Relaxed point defects in Ca5Ge2N6 (C2/c)

Each is one defect in a periodic cell, named by the atoms that it adds and removes. Nearby atoms may have rearranged, and its site needn't be the most stable one. Unless it was free, the lattice is the bulk crystal's, which may come from another functional.

Ca in place of one Ge atom (Ca31Ge11N36, charge -1, atomic moments summing to 0.7 μB), loosely relaxed in r2SCAN:
78
Lattice="10.1707 0 0.089 5.0854 9.0006 0.0445 -2.2455 0 12.7919" pbc="T T T"
Ca 10.946 1.479 0.115
Ca 5.82 4.491 0.121
Ca 10.936 7.475 0.198
N 2.58 3.295 0.815
N 7.773 0.294 0.911
N 7.667 6.294 0.928
Ge 7.771 2.251 1.034
Ge 12.869 5.244 1.144
Ge 7.759 8.259 1.129
N 9.396 2.802 1.693
N 4.324 5.776 1.724
N 9.403 8.749 1.777
N 6.275 2.831 1.969
N 11.369 5.825 2.093
N 6.274 8.909 2.062
Ca 11.294 3.527 2.797
Ca 6.119 0.598 2.858
Ca 6.104 6.678 2.883
Ca 9.457 0.731 3.127
Ca 4.671 3.807 3.341
Ca 9.647 6.775 3.319
Ca 7.938 3.72 3.479
Ca 2.893 0.624 3.693
Ca 13.036 6.445 3.815
N 2.929 2.908 4.325
N 7.883 5.859 4.484
N 12.92 8.754 4.523
N 9.438 2.797 4.81
N 4.785 5.853 4.848
N 9.833 8.801 4.854
Ca 1.193 2.363 5.508
Ge 6.405 5.299 5.469
Ge 11.43 8.212 5.509
N 6.367 3.324 5.581
N 1.436 0.059 5.699
N 11.379 6.245 5.657
Ca 8.087 1.498 6.305
Ca 8.249 7.538 6.387
Ca 4.508 1.53 6.518
Ca 3.342 4.401 6.46
Ca 9.435 4.711 6.453
Ca 4.666 7.661 6.455
N 6.776 5.652 7.324
N 11.725 8.621 7.367
Ge 1.626 0.688 7.493
Ge 6.623 3.715 7.465
Ge 11.703 6.648 7.506
N 1.899 2.608 7.614
N 8.254 3.144 8.088
N 3.191 6.183 8.06
N 3.235 0.069 8.172
N 5.145 3.193 8.426
N 0.106 0.136 8.463
N 10.261 6.053 8.506
Ca 0.006 2.46 9.118
Ca 5.054 5.485 9.213
Ca 10.122 8.338 9.303
Ca 3.351 8.257 9.512
Ca 3.363 2.243 9.575
Ca 8.424 5.248 9.583
Ca 1.824 5.369 10.023
Ca 6.885 2.408 10.061
Ca 6.876 8.448 10.145
N 6.753 0.155 10.876
N 1.685 3.161 10.907
N 6.737 6.171 10.908
N 3.629 0.216 11.246
N 8.711 3.279 11.174
N 3.634 6.252 11.158
Ge 5.271 0.752 11.826
Ge 0.168 3.787 11.768
Ge 5.247 6.777 11.853
N 5.338 2.716 11.986
N 10.437 5.748 12.087
N 5.313 8.726 12.079
Ca 7.195 4.525 12.737
Ca 2.094 7.506 12.698
Ca 2.102 1.55 12.784

Ge in place of one N atom (Ca30Ge13N35, charge +1), loosely relaxed in r2SCAN:
78
Lattice="10.1707 0 0.089 5.0854 9.0006 0.0445 -2.2455 0 12.7919" pbc="T T T"
Ca 4.342 7.534 0.068
Ca 5.723 4.482 0.211
Ca 10.91 7.438 0.157
N 2.542 3.279 0.929
N 7.704 6.335 0.917
Ge 7.666 8.286 0.934
N 7.728 0.325 0.95
Ge 7.671 2.299 1.125
Ge 12.811 5.264 1.241
N 9.285 8.875 1.579
N 9.292 2.82 1.794
N 4.275 5.806 1.818
N 6.134 8.916 1.761
N 6.183 2.827 2.089
N 11.304 5.973 2.116
Ca 6.026 0.537 2.736
Ca 2.853 1.453 2.702
Ca 6.153 6.724 2.903
Ca 10.96 3.827 2.984
Ca 9.462 0.697 3.109
Ca 9.39 6.87 3.226
Ca 4.687 3.946 3.462
Ca 7.906 3.326 3.866
Ca 12.985 6.512 3.91
N 2.673 3.369 4.326
N 12.682 8.904 4.474
N 8.057 5.557 4.595
N 9.494 8.908 4.838
N 9.89 2.468 4.906
N 4.872 5.954 4.863
Ge 7.337 8.855 4.987
Ge 1.523 2.26 5.273
Ge 6.479 5.293 5.5
Ge 11.231 8.306 5.47
N 6.178 3.339 5.664
N 11.234 6.386 5.695
Ca 8.327 1.265 6.506
Ca 9.905 4.347 6.47
Ca 3.409 4.396 6.467
Ca 4.682 1.493 6.654
Ca 8.671 7.13 6.778
Ca 4.875 7.356 6.764
N 1.752 2.641 7.193
N 11.529 8.727 7.319
Ge 1.721 0.674 7.379
N 6.633 5.669 7.407
Ge 6.63 3.701 7.489
Ge 11.713 6.771 7.521
N 8.286 3.135 8.066
N 3.179 6.245 8.086
N 3.273 0.165 8.214
N 0.134 0.172 8.276
N 5.17 3.128 8.499
N 10.251 6.134 8.52
Ca 0.01 2.433 9.139
Ca 4.988 5.329 9.323
Ca 10.202 8.414 9.386
Ca 3.401 2.233 9.647
Ca 8.466 5.178 9.637
Ca 3.565 8.293 9.854
Ca 6.944 8.332 10.047
Ca 6.874 2.422 10.093
Ca 1.759 5.451 10.103
N 1.626 3.168 10.856
N 6.74 6.076 10.885
N 6.805 0.191 10.969
N 3.67 0.203 11.198
N 8.712 3.252 11.193
N 3.615 6.178 11.217
Ge 0.145 3.76 11.844
Ge 5.264 6.688 11.823
N 5.281 8.666 11.836
Ge 5.277 0.766 11.891
N 5.278 2.728 12.047
N 10.409 5.698 12.161
Ca 2.108 1.484 12.551
Ca 7.133 4.526 12.799
Ca 8.464 1.507 12.862

Ge in place of one N atom (Ca30Ge13N35, charge +3), loosely relaxed in r2SCAN:
78
Lattice="10.1707 0 0.089 5.0854 9.0006 0.0445 -2.2455 0 12.7919" pbc="T T T"
Ca 5.608 4.269 0.078
N 7.912 0.319 0.874
N 2.682 3.182 0.933
N 7.79 6.281 0.977
Ge 7.754 2.272 1.162
Ge 12.827 5.165 1.175
Ge 7.827 8.196 1.169
N 9.534 8.764 1.447
N 4.265 5.758 1.703
N 9.395 2.754 1.841
N 11.348 5.789 2.076
N 6.279 2.793 2.183
Ca 6.263 0.416 2.628
Ca 6.126 6.387 2.699
Ca 3.392 1.389 2.837
N 6.794 8.694 2.751
Ca 11.196 3.597 2.971
Ca 9.574 6.716 3.041
Ca 9.617 0.713 3.321
Ca 4.729 3.876 3.582
Ca 8.036 3.563 3.782
Ca 13.036 6.538 3.796
N 7.847 6.05 4.456
N 12.789 8.861 4.489
N 2.855 2.945 4.584
Ge 7.521 8.16 4.568
N 9.545 8.778 4.571
N 4.778 5.935 4.836
N 9.883 2.651 4.928
Ge 11.243 8.237 5.352
Ge 1.39 2.287 5.532
Ge 6.405 5.43 5.506
N 6.425 3.471 5.598
N 11.315 6.332 5.687
Ca 4.552 1.531 6.407
Ca 8.118 1.465 6.433
Ca 3.249 4.514 6.537
Ca 9.902 4.409 6.69
Ca 4.68 7.519 6.661
Ca 8.612 7.222 6.899
N 11.363 8.792 7.168
Ge 1.516 0.884 7.376
N 1.534 2.959 7.449
N 6.595 5.807 7.37
Ge 6.59 3.831 7.482
Ge 11.648 6.868 7.516
N 3.121 0.266 8.027
N 3.12 6.402 8.12
N 8.19 3.254 8.164
N 0.038 0.209 8.319
N 5.054 3.246 8.357
N 10.18 6.265 8.535
Ca -0.152 2.426 9.214
Ca 4.979 5.455 9.294
Ca 10.145 8.6 9.27
Ca 3.251 2.325 9.446
Ca 8.505 5.25 9.817
Ca 3.467 8.286 9.814
Ca 6.895 8.373 9.942
Ca 1.727 5.381 9.991
Ca 6.768 2.514 10.079
N 1.58 3.108 10.845
N 6.733 0.239 10.863
N 6.706 6.216 10.954
N 3.631 0.231 11.12
N 3.581 6.122 11.227
N 8.641 3.204 11.28
Ge 5.235 0.799 11.848
Ge 0.122 3.666 11.852
Ge 5.178 6.701 11.922
N 5.301 2.74 12.106
N 10.367 5.616 12.091
N 4.97 8.66 12.2
Ca 1.972 1.373 12.466
Ca 12.097 7.374 12.715
Ca 8.336 1.417 12.794
Ca 8.62 7.353 12.775
Ca 7.115 4.496 12.862

Ge in place of one N atom (Ca30Ge13N35, charge +5), relaxed in r2SCAN:
78
Lattice="10.1707 0 0.089 5.0854 9.0006 0.0445 -2.2455 0 12.7919" pbc="T T T"
Ca 5.638 4.338 0.155
N 7.954 0.33 0.899
N 2.733 3.192 0.896
N 7.722 6.297 1.05
Ge 7.727 2.282 1.116
Ge 12.843 5.18 1.161
Ge 7.844 8.216 1.204
N 9.558 8.754 1.477
N 4.26 5.782 1.742
N 9.358 2.786 1.79
N 11.326 5.769 2.043
N 6.268 2.789 2.168
Ca 6.284 0.421 2.639
Ca 3.475 1.477 2.777
Ca 11.207 3.554 2.809
Ca 6.066 6.55 2.778
N 6.811 8.826 2.782
Ca 9.585 6.747 3.089
Ca 9.541 0.702 3.229
Ca 4.774 3.948 3.556
Ca 8.036 3.616 3.688
Ca 12.964 6.481 3.829
N 2.861 3.035 4.487
N 12.753 8.832 4.515
N 7.77 6.369 4.568
Ge 7.573 8.379 4.568
N 9.512 8.885 4.61
N 9.876 2.56 4.874
N 4.74 5.952 4.882
Ge 1.411 2.415 5.354
Ge 11.197 8.245 5.374
Ge 6.391 5.527 5.549
N 6.541 3.581 5.565
N 11.171 6.332 5.649
Ca 8.072 1.487 6.368
Ca 4.556 1.497 6.54
Ca 3.403 4.457 6.584
Ca 4.545 7.551 6.633
Ca 9.82 4.4 6.685
Ca 8.601 7.209 6.928
N 1.608 2.653 7.21
N 11.34 8.739 7.205
N 6.601 5.826 7.416
Ge 1.581 0.784 7.541
Ge 6.617 3.86 7.475
Ge 11.621 6.79 7.481
N 3.168 0.214 8.14
N 8.204 3.232 8.146
N 3.095 6.332 8.089
N 0.047 0.159 8.295
N 5.063 3.252 8.317
N 10.191 6.137 8.51
Ca -0.171 2.402 9.219
Ca 5.01 5.468 9.315
Ca 10.174 8.453 9.342
Ca 3.451 2.281 9.707
Ca 8.502 5.236 9.843
Ca 3.454 8.238 9.799
Ca 1.754 5.36 10.017
Ca 6.797 2.475 10.056
Ca 6.879 8.361 10.102
N 1.576 3.066 10.775
N 6.759 0.206 10.874
N 6.71 6.201 11.02
N 3.662 0.179 11.155
N 3.594 6.136 11.23
N 8.657 3.188 11.264
Ge 0.145 3.655 11.827
Ge 5.268 0.752 11.865
N 5.229 2.706 12.047
Ge 5.174 6.702 11.972
N 10.404 5.604 12.074
N 5.009 8.665 12.225
Ca 2.026 1.402 12.511
Ca 12.119 7.374 12.724
Ca 8.359 1.399 12.765
Ca 8.631 7.324 12.811
Ca 7.123 4.51 12.85

Ge in place of one N atom (Ca30Ge13N35, charge +7), loosely relaxed in r2SCAN:
78
Lattice="10.1707 0 0.089 5.0854 9.0006 0.0445 -2.2455 0 12.7919" pbc="T T T"
Ca 5.577 4.304 0.164
N 7.925 0.298 0.858
N 2.764 3.174 0.881
Ge 7.677 2.243 1.102
N 7.743 6.305 1.1
Ge 12.874 5.154 1.166
Ge 7.883 8.216 1.194
N 9.59 8.733 1.459
N 9.318 2.741 1.783
N 4.274 5.774 1.767
N 11.349 5.707 2.036
N 6.219 2.719 2.181
Ca 6.327 0.335 2.615
Ca 3.593 1.622 2.643
Ca 11.209 3.482 2.755
Ca 6.035 6.597 2.798
N 6.886 8.892 2.848
Ca 9.582 6.583 2.95
Ca 9.548 0.679 3.245
Ca 4.842 3.974 3.636
Ca 8.009 3.458 3.697
Ca 12.953 6.427 3.832
Ge 7.86 8.336 4.342
N 2.91 3.022 4.493
N 12.781 8.822 4.533
N 9.582 8.934 4.557
N 7.791 6.501 4.656
N 9.899 2.509 4.882
N 4.767 6.022 4.891
Ge 1.429 2.523 5.362
Ge 11.253 8.224 5.395
N 6.564 3.67 5.563
Ge 6.391 5.6 5.599
N 11.184 6.326 5.664
Ca 4.593 1.536 6.54
Ca 8.128 1.469 6.465
Ca 3.412 4.476 6.631
Ca 4.45 7.573 6.64
Ca 9.79 4.417 6.717
Ca 8.601 7.214 6.964
N 1.581 2.757 7.222
N 11.321 8.74 7.205
Ge 6.615 3.888 7.48
N 6.619 5.861 7.461
Ge 11.605 6.776 7.508
Ge 1.531 0.921 7.61
N 3.123 0.253 8.065
N 3.082 6.344 8.119
N -0.013 0.228 8.242
N 8.186 3.245 8.156
N 5.055 3.266 8.296
N 10.17 6.142 8.528
Ca -0.226 2.434 9.27
Ca 4.996 5.46 9.347
Ca 10.173 8.469 9.322
Ca 3.464 2.324 9.738
Ca 8.474 5.24 9.848
Ca 3.441 8.228 9.817
Ca 6.779 2.471 10.048
Ca 1.736 5.355 10.032
Ca 6.866 8.318 10.047
N 1.551 3.052 10.769
N 6.742 0.203 10.851
N 3.637 0.154 11.098
N 6.692 6.205 11.052
N 8.627 3.197 11.283
N 3.584 6.118 11.253
Ge 5.243 0.731 11.835
Ge 0.126 3.648 11.834
N 5.173 2.682 12.035
Ge 5.151 6.682 12.003
N 10.426 5.589 12.089
N 4.962 8.651 12.269
Ca 2.014 1.367 12.444
Ca 8.303 1.377 12.737
Ca 12.104 7.358 12.718
Ca 7.076 4.465 12.826
Ca 8.647 7.278 12.762

Ge in place of one N atom (Ca30Ge13N35, charge -1), loosely relaxed in r2SCAN:
78
Lattice="10.1707 0 0.089 5.0854 9.0006 0.0445 -2.2455 0 12.7919" pbc="T T T"
Ca 4.398 7.589 0.076
Ca 10.931 1.554 0.16
Ca 5.813 4.53 0.239
Ca 10.973 7.474 0.162
N 7.745 0.321 0.892
N 2.606 3.317 0.861
N 7.726 6.302 0.931
Ge 7.731 8.268 1.005
Ge 7.753 2.293 1.074
Ge 12.885 5.275 1.208
N 9.379 8.8 1.62
N 9.383 2.83 1.715
N 4.344 5.807 1.809
N 6.229 8.906 1.871
N 6.255 2.835 2.031
N 11.396 5.926 2.131
Ca 6.146 0.54 2.746
Ca 11.188 3.67 2.897
Ca 6.153 6.754 3.023
Ca 9.539 0.776 3.163
Ca 9.534 6.767 3.235
Ca 3.06 0.846 3.38
Ca 4.644 3.83 3.41
Ca 7.955 3.52 3.74
Ca 13.106 6.589 3.839
N 2.778 3.016 4.412
N 12.834 8.9 4.407
N 7.917 5.741 4.575
N 9.793 8.792 4.749
N 9.841 2.884 4.806
N 4.752 5.745 4.929
Ge 6.258 8.873 5.238
Ge 1.314 2.272 5.328
Ge 11.427 8.276 5.425
Ge 6.406 5.24 5.533
N 6.34 3.261 5.618
N 11.488 6.31 5.691
Ca 8.461 1.308 6.372
Ca 3.14 4.455 6.374
Ca 8.483 7.43 6.419
Ca 4.672 1.501 6.479
Ca 9.764 4.495 6.497
Ca 4.714 7.272 6.865
N 1.532 2.671 7.239
N 11.642 8.718 7.285
Ge 1.529 0.669 7.422
N 6.601 5.599 7.428
Ge 6.622 3.621 7.472
Ge 11.694 6.777 7.538
N 3.19 0.211 8.104
N 8.277 3.129 8.086
N 3.103 6.176 8.203
N 0.098 0.144 8.525
N 5.167 3.026 8.469
N 10.181 6.205 8.469
Ca -0.039 2.442 9.17
Ca 4.941 5.247 9.348
Ca 10.141 8.49 9.257
Ca 8.36 5.242 9.473
Ca 3.316 2.228 9.55
Ca 3.509 8.26 9.855
Ca 6.912 2.39 10.085
Ca 1.717 5.511 10.116
Ca 6.911 8.377 10.085
N 1.635 3.208 10.832
N 6.759 0.162 10.908
N 6.708 6.101 10.864
N 3.643 0.255 11.177
N 8.716 3.299 11.196
N 3.609 6.196 11.257
Ge 5.271 0.785 11.835
Ge 0.164 3.822 11.802
Ge 5.263 6.715 11.847
N 5.275 8.684 11.928
N 5.322 2.747 12.011
N 10.429 5.761 12.159
Ca 2.131 1.576 12.689
Ca 7.189 4.535 12.742

Ge in place of one N atom (Ca30Ge13N35, charge -3), loosely relaxed in r2SCAN:
78
Lattice="10.1707 0 0.089 5.0854 9.0006 0.0445 -2.2455 0 12.7919" pbc="T T T"
Ca 10.955 1.514 0.129
Ca 10.942 7.533 0.182
Ca 4.41 7.629 0.158
Ca 5.876 4.559 0.254
N 2.547 3.297 0.823
N 7.702 0.347 0.875
N 7.773 6.082 0.868
Ge 7.753 2.318 1.047
Ge 12.852 5.261 1.172
Ge 7.709 8.147 1.344
N 9.505 8.897 1.545
N 5.849 8.795 1.627
N 9.387 2.841 1.689
N 4.305 5.748 1.808
N 6.298 2.877 2.058
N 11.376 5.915 2.12
Ca 6.171 0.574 2.741
Ca 11.184 3.661 2.861
Ca 6.109 6.808 3.039
Ca 9.494 0.793 3.108
Ca 9.437 6.81 3.165
Ca 3.155 0.82 3.386
Ca 4.649 3.835 3.396
Ca 7.97 3.568 3.702
Ca 13.084 6.558 3.813
N 2.772 3.041 4.4
N 12.851 8.862 4.419
N 7.98 5.702 4.688
N 9.839 2.893 4.79
N 9.813 8.8 4.783
N 4.748 5.747 4.938
Ge 6.237 8.885 5.207
Ge 1.314 2.276 5.3
Ge 11.441 8.257 5.432
Ge 6.405 5.243 5.544
N 6.313 3.255 5.609
N 11.514 6.295 5.717
Ca 8.469 1.318 6.342
Ca 3.137 4.456 6.375
Ca 9.73 4.54 6.436
Ca 8.477 7.453 6.4
Ca 4.689 1.497 6.497
Ca 4.708 7.28 6.865
N 1.543 2.673 7.211
N 11.652 8.718 7.29
Ge 1.525 0.678 7.407
N 6.56 5.596 7.444
Ge 6.606 3.626 7.465
Ge 11.703 6.776 7.557
N 8.272 3.136 8.042
N 3.185 0.218 8.09
N 3.111 6.181 8.221
N 0.095 0.161 8.524
N 5.164 3.015 8.469
N 10.183 6.211 8.475
Ca -0.032 2.48 9.116
Ca 10.132 8.487 9.256
Ca 4.94 5.247 9.393
Ca 8.367 5.242 9.484
Ca 3.327 2.227 9.582
Ca 3.542 8.257 9.919
Ca 6.911 2.372 10.071
Ca 6.897 8.372 10.098
Ca 1.725 5.552 10.167
N 1.619 3.227 10.78
N 6.709 6.12 10.817
N 6.753 0.156 10.884
N 3.652 0.258 11.124
N 8.716 3.267 11.12
N 3.631 6.222 11.265
Ge 5.265 0.784 11.821
Ge 0.14 3.801 11.764
Ge 5.3 6.737 11.905
N 5.323 2.739 11.973
N 10.346 5.727 12.126
N 5.371 8.651 12.073
Ca 2.002 1.483 12.646
Ca 7.219 4.558 12.734

Ge in place of one N atom (Ca30Ge13N35, charge +2, atomic moments summing to 0.7 μB), loosely relaxed in r2SCAN:
78
Lattice="10.1707 0 0.089 5.0854 9.0006 0.0445 -2.2455 0 12.7919" pbc="T T T"
Ca 10.77 1.481 0.095
Ca 10.891 7.403 0.124
Ca 5.719 4.498 0.219
N 7.757 0.309 0.924
N 2.567 3.269 0.919
N 7.673 6.337 0.933
Ge 7.701 8.287 0.967
Ge 7.657 2.283 1.095
Ge 12.819 5.255 1.232
N 9.348 8.843 1.538
N 9.27 2.813 1.768
N 4.277 5.813 1.808
N 6.264 8.975 1.934
N 6.151 2.788 2.055
N 11.302 5.944 2.095
Ca 6.072 0.49 2.696
Ca 2.984 1.469 2.724
Ca 10.979 3.778 2.923
Ca 6.14 6.715 2.894
Ca 9.456 0.698 3.111
Ca 9.407 6.819 3.198
Ca 4.7 3.953 3.463
Ca 7.899 3.329 3.837
Ca 12.968 6.487 3.907
N 2.674 3.394 4.315
N 12.668 8.896 4.472
N 8.052 5.561 4.597
N 9.453 8.958 4.798
N 9.886 2.457 4.878
N 4.87 5.966 4.854
Ge 7.43 8.871 5.032
Ge 1.521 2.267 5.225
Ge 11.204 8.305 5.445
Ge 6.47 5.295 5.496
N 6.168 3.347 5.659
N 11.184 6.395 5.67
Ca 9.883 4.345 6.432
Ca 8.302 1.272 6.495
Ca 3.423 4.395 6.465
Ca 4.689 1.513 6.669
Ca 4.865 7.364 6.741
Ca 8.655 7.082 6.789
N 1.747 2.634 7.146
N 11.455 8.728 7.291
N 6.617 5.68 7.402
Ge 1.687 0.749 7.469
Ge 6.618 3.713 7.488
Ge 11.686 6.766 7.495
N 8.268 3.14 8.062
N 3.162 6.265 8.059
N 3.235 0.154 8.205
N 0.094 0.197 8.25
N 5.157 3.142 8.496
N 10.238 6.111 8.506
Ca -0.038 2.464 9.161
Ca 4.985 5.348 9.318
Ca 10.187 8.388 9.373
Ca 8.444 5.191 9.642
Ca 3.447 2.256 9.734
Ca 3.539 8.279 9.845
Ca 6.869 2.41 10.089
Ca 1.756 5.428 10.074
Ca 6.902 8.364 10.104
N 1.613 3.148 10.84
N 6.784 0.168 10.932
N 6.727 6.115 10.909
N 3.66 0.187 11.177
N 8.698 3.247 11.209
N 3.6 6.162 11.203
Ge 0.146 3.752 11.84
Ge 5.228 6.694 11.842
Ge 5.275 0.74 11.871
N 5.183 8.668 11.884
N 5.222 2.704 12.016
N 10.429 5.69 12.148
Ca 2.187 1.539 12.605
Ca 7.112 4.51 12.788
Ca 2.049 7.489 12.794

Ge in place of one N atom (Ca30Ge13N35, charge +4, atomic moments summing to 0.7 μB), relaxed in r2SCAN:
78
Lattice="10.1707 0 0.089 5.0854 9.0006 0.0445 -2.2455 0 12.7919" pbc="T T T"
Ca 5.64 4.31 0.119
N 7.939 0.328 0.886
N 2.702 3.184 0.92
N 7.756 6.284 1.001
Ge 7.75 2.279 1.147
Ge 12.838 5.17 1.17
Ge 7.84 8.2 1.185
N 9.55 8.754 1.462
N 4.266 5.766 1.721
N 9.385 2.769 1.83
N 11.341 5.773 2.063
N 6.28 2.791 2.182
Ca 6.281 0.416 2.627
Ca 6.103 6.452 2.732
Ca 3.434 1.412 2.824
N 6.807 8.743 2.768
Ca 11.209 3.571 2.909
Ca 9.589 6.723 3.064
Ca 9.585 0.699 3.286
Ca 4.75 3.899 3.573
Ca 8.042 3.587 3.752
Ca 13.007 6.511 3.814
N 7.824 6.155 4.495
N 12.771 8.845 4.5
N 2.871 2.959 4.57
Ge 7.551 8.23 4.56
N 9.522 8.811 4.591
N 9.89 2.6 4.917
N 4.766 5.94 4.855
Ge 11.222 8.235 5.361
Ge 1.407 2.34 5.481
Ge 6.4 5.461 5.524
N 6.462 3.506 5.59
N 11.247 6.328 5.669
Ca 8.1 1.47 6.414
Ca 4.571 1.523 6.455
Ca 3.343 4.487 6.572
Ca 4.637 7.535 6.643
Ca 9.863 4.416 6.687
Ca 8.602 7.223 6.918
N 11.351 8.769 7.182
Ge 1.541 0.87 7.446
N 1.547 2.859 7.371
N 6.597 5.818 7.386
Ge 6.6 3.845 7.483
Ge 11.639 6.833 7.498
N 3.136 0.265 8.07
N 3.113 6.375 8.103
N 8.194 3.248 8.159
N 0.04 0.201 8.3
N 5.053 3.258 8.34
N 10.187 6.21 8.524
Ca -0.167 2.423 9.223
Ca 4.997 5.469 9.306
Ca 10.157 8.539 9.299
Ca 3.344 2.302 9.567
Ca 8.506 5.25 9.834
Ca 3.458 8.271 9.801
Ca 1.742 5.379 10.011
Ca 6.883 8.385 10.017
Ca 6.781 2.504 10.078
N 1.576 3.091 10.814
N 6.744 0.228 10.865
N 6.714 6.221 10.982
N 3.646 0.22 11.133
N 3.589 6.139 11.225
N 8.648 3.203 11.278
Ge 0.134 3.664 11.844
Ge 5.252 0.784 11.857
Ge 5.179 6.71 11.94
N 5.276 2.732 12.087
N 10.385 5.613 12.087
N 4.995 8.67 12.213
Ca 2 1.397 12.5
Ca 12.108 7.378 12.723
Ca 8.354 1.414 12.786
Ca 8.626 7.343 12.785
Ca 7.127 4.508 12.868

Ge in place of one Ca atom (Ca29Ge13N36, charge +2), loosely relaxed in r2SCAN:
78
Lattice="10.1707 0 0.089 5.0854 9.0006 0.0445 -2.2455 0 12.7919" pbc="T T T"
Ca 10.918 1.439 0.116
Ca 4.494 1.517 0.163
Ca 5.894 4.542 0.276
N 2.815 3.222 0.599
N 7.708 0.257 0.914
N 7.662 6.278 0.932
Ge 12.884 5.154 1.021
Ge 7.702 2.225 1.076
Ge 7.717 8.241 1.09
N 9.333 2.765 1.709
N 4.284 5.722 1.725
N 9.377 8.725 1.732
N 11.356 5.702 1.977
N 6.228 2.767 2.08
N 6.283 8.86 2.094
Ca 6.153 0.487 2.837
Ca 11.242 3.456 2.779
Ca 6.116 6.592 2.896
Ca 9.509 0.725 3.116
Ca 9.586 6.691 3.189
Ca 4.539 3.71 3.316
Ca 7.982 3.595 3.65
Ca 2.898 0.515 3.71
Ca 13.04 6.459 3.68
N 2.747 2.821 4.499
N 7.884 5.861 4.53
N 13.016 8.74 4.527
N 9.803 2.774 4.757
N 9.863 8.739 4.829
N 4.785 5.696 4.868
Ge 1.212 2.244 5.368
Ge 6.445 5.225 5.526
Ge 11.495 8.205 5.462
N 1.266 0.285 5.652
N 6.605 3.248 5.725
N 11.578 6.26 5.688
Ca 8.331 1.491 6.306
Ca 4.49 7.595 6.293
Ca 3.135 4.513 6.356
Ca 9.724 4.663 6.437
Ca 4.842 1.504 6.543
Ca 8.33 7.49 6.462
N 1.375 2.777 7.265
N 11.739 8.755 7.299
Ge 1.587 0.793 7.438
N 6.839 5.615 7.385
Ge 11.751 6.806 7.538
Ge 6.786 3.704 7.563
N 3.19 0.328 8.115
N 3.235 6.297 8.089
N 8.536 3.2 8.197
N 10.233 6.245 8.435
N 0.02 0.589 8.489
N 5.306 3.103 8.502
Ge 0.018 2.503 8.703
Ca 5.07 5.427 9.216
Ca 10.106 8.459 9.273
Ca 3.438 2.306 9.711
Ca 8.515 5.291 9.7
Ca 3.446 8.305 9.703
Ca 1.75 5.452 9.973
N 1.096 3.114 10.145
Ca 6.902 2.368 10.154
Ca 6.796 8.574 10.195
N 6.722 0.12 10.909
N 6.747 6.252 10.885
N 3.592 0.226 11.187
N 3.616 6.129 11.181
N 8.473 3.297 11.389
Ge 10.196 3.702 11.691
Ge 5.229 6.726 11.838
Ge 5.229 0.71 11.852
N 5.112 2.671 12.019
N 10.435 5.648 11.969
N 5.16 8.674 12.034
Ca 2.103 7.483 12.731
Ca 7.141 4.548 12.85
Ca 8.651 7.39 12.882

Ge in place of one Ca atom (Ca29Ge13N36, charge +1, atomic moments summing to 0.7 μB), loosely relaxed in r2SCAN:
78
Lattice="10.1707 0 0.089 5.0854 9.0006 0.0445 -2.2455 0 12.7919" pbc="T T T"
Ca 10.889 1.43 0.124
Ca 4.413 1.533 0.069
Ca 10.902 7.412 0.11
Ca 5.891 4.527 0.236
N 2.724 3.218 0.716
N 7.728 0.259 0.908
N 7.675 6.275 0.914
Ge 7.724 2.225 1.076
Ge 12.866 5.162 1.054
Ge 7.726 8.241 1.085
N 9.351 2.765 1.722
N 4.289 5.722 1.705
N 9.383 8.738 1.711
N 11.353 5.745 2.001
N 6.245 2.793 2.053
N 6.284 8.858 2.082
Ca 6.144 0.516 2.82
Ca 11.245 3.487 2.797
Ca 6.11 6.594 2.849
Ca 9.539 0.736 3.177
Ca 9.586 6.705 3.205
Ca 4.555 3.716 3.323
Ca 2.899 0.534 3.685
Ca 7.985 3.592 3.664
Ca 13.041 6.495 3.688
N 2.756 2.828 4.488
N 7.853 5.871 4.479
N 12.981 8.778 4.521
N 9.808 2.776 4.788
N 4.747 5.763 4.814
N 9.846 8.739 4.816
Ge 1.234 2.252 5.382
Ge 6.397 5.259 5.459
Ge 11.478 8.215 5.464
N 1.292 0.295 5.646
N 6.455 3.286 5.627
N 11.558 6.268 5.688
Ca 8.307 1.495 6.352
Ca 3.193 4.506 6.365
Ca 8.304 7.478 6.433
Ca 4.566 7.581 6.363
Ca 4.782 1.5 6.53
Ca 9.778 4.596 6.518
N 1.432 2.778 7.278
N 6.692 5.682 7.314
N 11.698 8.746 7.31
Ge 1.585 0.811 7.448
Ge 6.679 3.74 7.483
Ge 11.746 6.796 7.537
N 3.184 0.283 8.112
N 8.372 3.192 8.106
N 3.23 6.3 8.089
N 0.032 0.557 8.483
N 5.218 3.137 8.453
N 10.248 6.198 8.454
Ge 0.021 2.529 8.853
Ca 5.059 5.428 9.217
Ca 10.101 8.42 9.282
Ca 3.471 2.263 9.717
Ca 8.533 5.225 9.702
Ca 3.454 8.302 9.701
Ca 1.78 5.383 9.985
Ca 6.933 2.368 10.07
Ca 6.819 8.567 10.177
N 1.38 3.011 10.474
N 6.736 0.125 10.892
N 6.757 6.232 10.872
N 3.624 0.21 11.195
N 3.625 6.16 11.172
N 8.54 3.27 11.345
Ge 0.086 3.673 11.671
Ge 5.257 0.723 11.847
Ge 5.246 6.733 11.831
N 5.196 2.682 12.012
N 10.446 5.635 11.991
N 5.188 8.682 12.03
Ca 2.084 7.465 12.714
Ca 7.146 4.518 12.804
